Relaxed point defects in As2TeSe6 (C2/m)

Each is one defect in a periodic cell, named by the atoms that it adds and removes. Nearby atoms may have rearranged, and its site needn't be the most stable one. Unless it was free, the lattice is the bulk crystal's, which may come from another functional.

One As vacancy (As11Se36Te6), relaxed in r2SCAN+rVV10:
53
Lattice="6.158 -5.5675 7.4009 6.158 5.5675 7.4009 -28.5093 0 -15.1371" pbc="T T T"
As -26.424 -1.826 -12.636
Se -21.66 -0.002 -9.611
Se -16.942 0.017 -8.242
Te -22.242 -1.834 -7.77
Te -14.248 0.005 -7.554
Se -19.67 -1.887 -7.016
Se -19.819 2.023 -7.008
Se -14.809 -1.848 -5.597
Se -14.801 1.849 -5.576
As -20.182 -3.657 -5.234
As -12.11 1.858 -5.052
As -12.118 -1.853 -5.038
Se -17.823 3.386 -4.86
Se -17.728 -3.642 -4.659
Se -17.759 -0.041 -4.487
Se -12.694 -3.711 -3.25
Se -12.679 -0.001 -3.242
Se -12.686 3.7 -3.249
As -18.167 -1.862 -2.925
As -10.208 -3.72 -2.66
As -10.203 -0.002 -2.66
As -10.211 3.715 -2.658
Se -15.585 -1.833 -2.297
Se -15.664 1.884 -2.304
Se -7.524 -0.011 -2.092
Se -10.772 -1.844 -0.857
Se -10.774 1.837 -0.864
Se -2.674 0.086 -0.586
Te -8.083 -1.863 -0.149
Te -8.095 1.853 -0.141
Te -0.082 0.039 0.061
Se -5.389 -1.891 0.539
Se -13.502 0.006 0.454
Se -5.419 1.857 0.547
Se -8.662 -0.015 1.8
Se -0.608 -1.818 1.955
Se -0.535 1.852 2.003
As -5.969 -0.006 2.37
Se -3.479 -3.705 2.93
Se -3.481 3.697 2.939
Se -3.486 0.008 2.963
Se 1.519 3.711 4.335
Se 1.487 -3.753 4.382
Se 1.581 0.065 4.424
As 4.002 -3.743 4.923
Se 3.87 -0.046 5.075
Se -1.368 -1.856 5.297
Se -1.382 1.848 5.27
Se 3.451 -1.79 6.72
Te 6.138 1.87 7.385
Se 0.758 0.019 7.945
Se 5.585 0.021 9.385
As 8.061 -0.036 10.103
